Relaxed structures: P63mc CdSe(10-10) on Pm-3m BaSnO3(100)

3 cells of CdSe(10-10) on 5 of BaSnO3(100), with [1-210] along [010]; the film is strained by −2.5% and −4.7% in the plane and +4.1% along its normal. The learned potential PET-MAD placed the film on the substrate, for up to three pairs of terminations. DFT then relaxed up to 6 Å on each side of the interface, with the rest of the substrate held and the rest of the film rigid, and the same atoms of each slab alone.

The interface (25 Ba, 36 Cd, 75 O, 36 Se and 25 Sn atoms), relaxed in r2SCAN+rVV10:
197
Lattice="4.1233 0 0 0 20.6164 0 0 0 56" pbc="T T F"
O 2.059 2.06 7.078
O 2.059 6.183 7.078
O 2.059 10.307 7.078
O 2.059 14.43 7.078
O 2.059 18.553 7.078
Ba 0.001 -0.001 7.202
Ba 0.001 4.122 7.202
Ba 0.001 8.245 7.202
Ba 0.001 12.369 7.202
Ba 0.001 16.492 7.202
O 2.062 -0.002 9.139
O 0 2.06 9.139
Sn 2.061 2.059 9.117
O 2.062 4.122 9.139
O 0 6.183 9.139
Sn 2.061 6.183 9.117
O 2.062 8.245 9.139
O 0 10.307 9.139
Sn 2.061 10.306 9.117
O 2.062 12.368 9.139
O 0 14.43 9.139
Sn 2.061 14.429 9.117
O 2.062 16.491 9.139
O 0 18.553 9.139
Sn 2.061 18.552 9.117
O 2.061 2.062 11.188
Ba 4.121 4.12 11.217
O 2.061 6.185 11.188
Ba 4.121 8.244 11.217
O 2.061 10.309 11.188
Ba 4.121 12.367 11.217
O 2.061 14.432 11.188
Ba 4.121 16.49 11.217
O 2.061 18.555 11.188
Ba 4.121 20.614 11.217
O 2.062 0 13.251
O 0 2.062 13.251
Sn 2.062 2.062 13.251
O 2.062 4.123 13.251
O 0 6.185 13.251
Sn 2.062 6.185 13.251
O 2.062 8.246 13.251
O 0 10.308 13.251
Sn 2.062 10.308 13.251
O 2.062 12.37 13.251
O 0 14.431 13.251
Sn 2.062 14.431 13.251
O 2.062 16.493 13.251
O 0 18.555 13.251
Sn 2.062 18.555 13.251
Ba 0 0 15.313
O 2.062 2.062 15.313
Ba 0 4.123 15.313
O 2.062 6.185 15.313
Ba 0 8.246 15.313
O 2.062 10.308 15.313
Ba 0 12.37 15.313
O 2.062 14.431 15.313
Ba 0 16.493 15.313
O 2.062 18.555 15.313
O 2.062 0 17.375
O 0 2.062 17.375
Sn 2.062 2.062 17.375
O 2.062 4.123 17.375
O 0 6.185 17.375
Sn 2.062 6.185 17.375
O 2.062 8.246 17.375
O 0 10.308 17.375
Sn 2.062 10.308 17.375
O 2.062 12.37 17.375
O 0 14.431 17.375
Sn 2.062 14.431 17.375
O 2.062 16.493 17.375
O 0 18.555 17.375
Sn 2.062 18.555 17.375
Ba 0 0 19.436
O 2.062 2.062 19.436
Ba 0 4.123 19.436
O 2.062 6.185 19.436
Ba 0 8.246 19.436
O 2.062 10.308 19.436
Ba 0 12.37 19.436
O 2.062 14.431 19.436
Ba 0 16.493 19.436
O 2.062 18.555 19.436
O 2.067 0.003 21.496
Sn 2.061 2.071 21.501
O 4.123 2.057 21.494
O 2.06 4.128 21.476
Sn 2.058 6.183 21.515
O 4.119 6.196 21.506
O 2.065 8.247 21.523
O 0.007 10.297 21.484
Sn 2.068 10.32 21.484
O 2.066 12.382 21.462
O 0.003 14.438 21.523
Sn 2.065 14.428 21.504
O 2.067 16.475 21.472
O 0.008 18.549 21.486
Sn 2.07 18.542 21.474
Ba 0.013 0.017 23.497
Ba 0.008 8.233 23.526
O 2.082 10.445 23.525
Ba 0.014 16.438 23.549
O 2.083 18.456 23.503
O 2.052 2.163 23.578
Ba 4.113 4.133 23.554
O 2.039 6.107 23.608
Ba 0.011 12.402 23.557
O 2.059 14.392 23.605
O 2.087 20.543 25.201
O 2.083 8.315 25.29
Sn 2.098 10.281 25.546
O 2.085 16.554 25.46
Sn 2.101 18.547 25.516
Sn 2.05 1.948 25.645
O 4.109 2.219 25.622
O 4.088 5.996 25.589
O 4.114 14.243 25.588
Sn 2.035 6.314 25.708
O 0.034 10.399 25.666
Sn 2.062 14.52 25.704
O 2.059 12.288 25.842
O 0.042 18.721 25.856
O 2.03 4.076 25.977
Cd 0.006 4.176 27.071
Cd 0.124 12.352 27.258
Cd 0.114 19.813 27.945
Se 2.085 0.869 28.06
Se 1.869 6.776 28.259
Se 1.89 14.306 28.283
Cd 3.983 8.372 28.801
Se 3.141 10.826 29.042
Se 2.9 18.026 29.249
Cd 4.046 15.716 29.282
Se 3.555 3.992 29.558
Cd 1.454 2.44 30.051
Se 4.004 7.826 31.523
Cd 3.99 11.728 31.461
Se 4.023 0.751 31.565
Se 4.006 14.437 31.619
Cd 4.01 18.713 31.595
Cd 4.007 5.3 31.825
Cd 1.932 1.589 33
Cd 1.932 8.461 33
Cd 1.932 15.333 33
Se 1.932 4.21 33.059
Se 1.932 11.083 33.059
Se 1.932 17.955 33.059
Se 1.933 0.772 35.506
Se 1.933 7.644 35.506
Se 1.933 14.516 35.506
Cd 1.932 5.024 35.565
Cd 1.932 11.896 35.565
Cd 1.932 18.768 35.565
Cd 3.994 1.589 36.901
Cd 3.994 8.461 36.901
Cd 3.994 15.333 36.901
Se 3.994 4.21 36.96
Se 3.994 11.083 36.96
Se 3.994 17.955 36.96
Se 3.995 0.772 39.407
Se 3.995 7.644 39.407
Se 3.995 14.516 39.407
Cd 3.994 5.024 39.466
Cd 3.994 11.896 39.466
Cd 3.994 18.768 39.466
Cd 1.932 1.589 40.801
Cd 1.932 8.461 40.801
Cd 1.932 15.333 40.801
Se 1.932 4.21 40.861
Se 1.932 11.083 40.861
Se 1.932 17.955 40.861
Se 1.933 0.772 43.307
Se 1.933 7.644 43.307
Se 1.933 14.516 43.307
Cd 1.932 5.024 43.367
Cd 1.932 11.896 43.367
Cd 1.932 18.768 43.367
Cd 3.995 1.664 44.627
Cd 3.995 8.536 44.627
Cd 3.995 15.409 44.627
Se 3.993 4.275 44.816
Se 3.993 11.147 44.816
Se 3.993 18.019 44.816
Se 3.996 0.809 47.124
Se 3.996 7.682 47.124
Se 3.996 14.554 47.124
Cd 3.998 5.017 47.399
Cd 3.998 11.889 47.399
Cd 3.998 18.762 47.399
Cd 1.934 2.126 47.936
Cd 1.934 8.998 47.936
Cd 1.934 15.871 47.936
Se 1.936 4.44 48.894
Se 1.936 11.312 48.894
Se 1.936 18.184 48.894

The strained slab of P63mc CdSe(10-10) alone (36 Cd and 36 Se atoms), relaxed in r2SCAN+rVV10:
72
Lattice="4.1233 0 0 0 20.6164 0 0 0 34.56" pbc="T T F"
Se 2.082 1.06 6.57
Se 2.082 7.932 6.569
Se 2.082 14.804 6.57
Cd 2.08 5.619 7.531
Cd 2.08 12.491 7.53
Cd 2.08 19.364 7.53
Cd 0.021 1.64 8.062
Cd 0.021 8.512 8.061
Cd 0.021 15.385 8.062
Se 0.018 4.302 8.345
Se 0.018 11.174 8.344
Se 0.018 18.047 8.345
Se 0.016 0.896 10.646
Se 0.016 7.768 10.645
Se 0.016 14.641 10.646
Cd 0.017 5.16 10.84
Cd 0.017 12.032 10.839
Cd 0.017 18.904 10.839
Cd 2.078 1.643 12.097
Cd 2.078 8.515 12.097
Cd 2.078 15.387 12.097
Se 2.078 4.264 12.156
Se 2.078 11.136 12.156
Se 2.078 18.008 12.156
Se 2.079 0.826 14.603
Se 2.079 7.698 14.603
Se 2.079 14.57 14.603
Cd 2.078 5.077 14.662
Cd 2.078 11.95 14.662
Cd 2.078 18.822 14.662
Cd 0.017 1.643 15.997
Cd 0.017 8.515 15.997
Cd 0.017 15.387 15.997
Se 0.017 4.264 16.057
Se 0.017 11.136 16.057
Se 0.017 18.008 16.057
Se 0.018 0.826 18.503
Se 0.018 7.698 18.503
Se 0.018 14.57 18.503
Cd 0.017 5.077 18.563
Cd 0.017 11.95 18.563
Cd 0.017 18.822 18.563
Cd 2.078 1.643 19.898
Cd 2.078 8.515 19.898
Cd 2.078 15.387 19.898
Se 2.078 4.264 19.958
Se 2.078 11.136 19.958
Se 2.078 18.008 19.958
Se 2.079 0.826 22.404
Se 2.079 7.698 22.404
Se 2.079 14.57 22.404
Cd 2.078 5.077 22.464
Cd 2.078 11.95 22.464
Cd 2.078 18.822 22.464
Cd 0.018 1.718 23.723
Cd 0.018 8.59 23.723
Cd 0.018 15.462 23.723
Se 0.016 4.329 23.913
Se 0.016 11.201 23.913
Se 0.016 18.073 23.913
Se 0.019 0.863 26.221
Se 0.019 7.735 26.221
Se 0.019 14.607 26.221
Cd 0.021 5.071 26.496
Cd 0.021 11.943 26.496
Cd 0.021 18.815 26.496
Cd 2.08 2.18 27.033
Cd 2.08 9.052 27.033
Cd 2.08 15.924 27.033
Se 2.082 4.494 27.991
Se 2.082 11.366 27.991
Se 2.082 18.238 27.991

The interface (25 Ba, 36 Cd, 75 O, 36 Se and 25 Sn atoms), relaxed in r2SCAN+rVV10:
197
Lattice="4.1233 0 0 0 20.6164 0 0 0 56" pbc="T T F"
O 2.064 -0.002 6.962
Sn 2.06 2.06 6.981
O 4.122 2.059 6.962
O 2.064 4.122 6.962
Sn 2.06 6.184 6.981
O 4.122 6.182 6.962
O 2.064 8.245 6.962
Sn 2.06 10.307 6.981
O 4.122 10.306 6.962
O 2.064 12.368 6.962
Sn 2.06 14.43 6.981
O 4.122 14.429 6.962
O 2.064 16.491 6.962
Sn 2.06 18.553 6.981
O 4.122 18.552 6.962
O 2.062 2.061 9.007
Ba 4.122 4.12 8.953
O 2.062 6.184 9.007
Ba 4.122 8.243 8.953
O 2.062 10.307 9.007
Ba 4.122 12.366 8.953
O 2.062 14.43 9.007
Ba 4.122 16.49 8.953
O 2.062 18.554 9.007
Ba 4.122 20.613 8.953
O 2.064 -0.002 11.064
O 0.001 2.061 11.063
Sn 2.062 2.06 11.069
O 2.064 4.122 11.064
O 0.001 6.184 11.063
Sn 2.062 6.183 11.069
O 2.064 8.245 11.064
O 0.001 10.308 11.063
Sn 2.062 10.306 11.069
O 2.064 12.368 11.064
O 0.001 14.431 11.063
Sn 2.062 14.43 11.069
O 2.064 16.491 11.064
O 0.001 18.554 11.063
Sn 2.062 18.553 11.069
Ba 0 0 13.124
O 2.062 2.062 13.124
Ba 0 4.123 13.124
O 2.062 6.185 13.124
Ba 0 8.246 13.124
O 2.062 10.308 13.124
Ba 0 12.37 13.124
O 2.062 14.431 13.124
Ba 0 16.493 13.124
O 2.062 18.555 13.124
O 2.062 0 15.185
O 0 2.062 15.185
Sn 2.062 2.062 15.185
O 2.062 4.123 15.185
O 0 6.185 15.185
Sn 2.062 6.185 15.185
O 2.062 8.246 15.185
O 0 10.308 15.185
Sn 2.062 10.308 15.185
O 2.062 12.37 15.185
O 0 14.431 15.185
Sn 2.062 14.431 15.185
O 2.062 16.493 15.185
O 0 18.555 15.185
Sn 2.062 18.555 15.185
Ba 0 0 17.247
O 2.062 2.062 17.247
Ba 0 4.123 17.247
O 2.062 6.185 17.247
Ba 0 8.246 17.247
O 2.062 10.308 17.247
Ba 0 12.37 17.247
O 2.062 14.431 17.247
Ba 0 16.493 17.247
O 2.062 18.555 17.247
O 2.062 0 19.308
O 0 2.062 19.308
Sn 2.062 2.062 19.308
O 2.062 4.123 19.308
O 0 6.185 19.308
Sn 2.062 6.185 19.308
O 2.062 8.246 19.308
O 0 10.308 19.308
Sn 2.062 10.308 19.308
O 2.062 12.37 19.308
O 0 14.431 19.308
Sn 2.062 14.431 19.308
O 2.062 16.493 19.308
O 0 18.555 19.308
Sn 2.062 18.555 19.308
O 2.062 6.175 21.318
Ba 0 8.289 21.341
Ba 0 12.341 21.35
O 2.062 14.39 21.337
Ba 0 16.508 21.338
Ba 0 0.005 21.393
O 2.062 1.998 21.418
Ba 0 4.101 21.353
O 2.062 10.345 21.38
O 2.062 18.642 21.403
O 0 6.195 23.293
Sn 2.062 6.219 23.321
O 2.062 8.294 23.334
O 0 14.406 23.327
O 2.062 16.506 23.268
O 2.062 4.114 23.374
Sn 2.062 14.421 23.365
Sn 2.062 2.087 23.531
O 0 10.321 23.527
Sn 2.062 10.306 23.494
O 2.062 12.341 23.482
Sn 2.062 18.53 23.502
O 0.001 18.586 23.522
O 0.001 2.038 23.551
O 2.063 -0.002 23.671
O 2.061 6.271 25.281
Ba 0.001 16.323 25.32
Ba 0.001 4.366 25.375
Ba 0 8.151 25.42
Ba 0.001 12.476 25.418
O 2.062 14.528 25.35
Ba 0.002 0.008 25.518
O 2.062 2.241 25.645
O 2.062 10.183 25.613
O 2.062 18.26 25.588
Cd 2.065 2.785 27.81
Cd 2.063 17.796 27.831
Cd 2.064 10.305 27.86
Se 2.071 5.548 28.047
Se 2.065 12.896 28.078
Se 2.066 20.317 28.188
Se 0.002 16.494 28.977
Se 0.003 9.215 29.123
Cd 0.009 6.494 29.245
Se 0.004 2.652 29.419
Cd 0.004 13.781 29.363
Cd 0.004 0.089 29.75
Cd 0.006 10.176 31.669
Cd 0.006 16.947 31.652
Se 0.007 6.103 31.83
Se 0.006 12.856 31.805
Cd 0.006 3.526 31.889
Se 0.006 19.561 32.006
Se 2.068 2.614 33.215
Cd 2.068 6.864 33.155
Se 2.068 9.486 33.215
Cd 2.068 13.736 33.155
Se 2.068 16.358 33.215
Cd 2.068 20.608 33.155
Cd 2.068 3.427 35.721
Se 2.069 6.047 35.661
Cd 2.068 10.299 35.721
Se 2.069 12.919 35.661
Cd 2.068 17.171 35.721
Se 2.069 19.791 35.661
Se 0.006 2.614 37.116
Cd 0.006 6.864 37.056
Se 0.006 9.486 37.116
Cd 0.006 13.736 37.056
Se 0.006 16.358 37.116
Cd 0.006 20.608 37.056
Cd 0.006 3.427 39.622
Se 0.007 6.047 39.562
Cd 0.006 10.299 39.622
Se 0.007 12.919 39.562
Cd 0.006 17.171 39.622
Se 0.007 19.791 39.562
Se 2.068 2.614 41.017
Cd 2.068 6.864 40.957
Se 2.068 9.486 41.017
Cd 2.068 13.736 40.957
Se 2.068 16.358 41.017
Cd 2.068 20.608 40.957
Cd 2.068 3.427 43.522
Se 2.069 6.047 43.463
Cd 2.068 10.299 43.522
Se 2.069 12.919 43.463
Cd 2.068 17.171 43.522
Se 2.069 19.791 43.463
Cd 0.008 0.067 44.782
Cd 0.008 6.939 44.782
Cd 0.008 13.812 44.782
Se 0.006 2.678 44.972
Se 0.006 9.55 44.972
Se 0.006 16.422 44.972
Se 0.009 6.085 47.28
Se 0.009 12.957 47.28
Se 0.009 19.829 47.28
Cd 0.011 3.421 47.555
Cd 0.011 10.293 47.555
Cd 0.011 17.165 47.555
Cd 2.07 0.529 48.092
Cd 2.07 7.402 48.092
Cd 2.07 14.274 48.092
Se 2.072 2.843 49.05
Se 2.072 9.715 49.05
Se 2.072 16.587 49.05
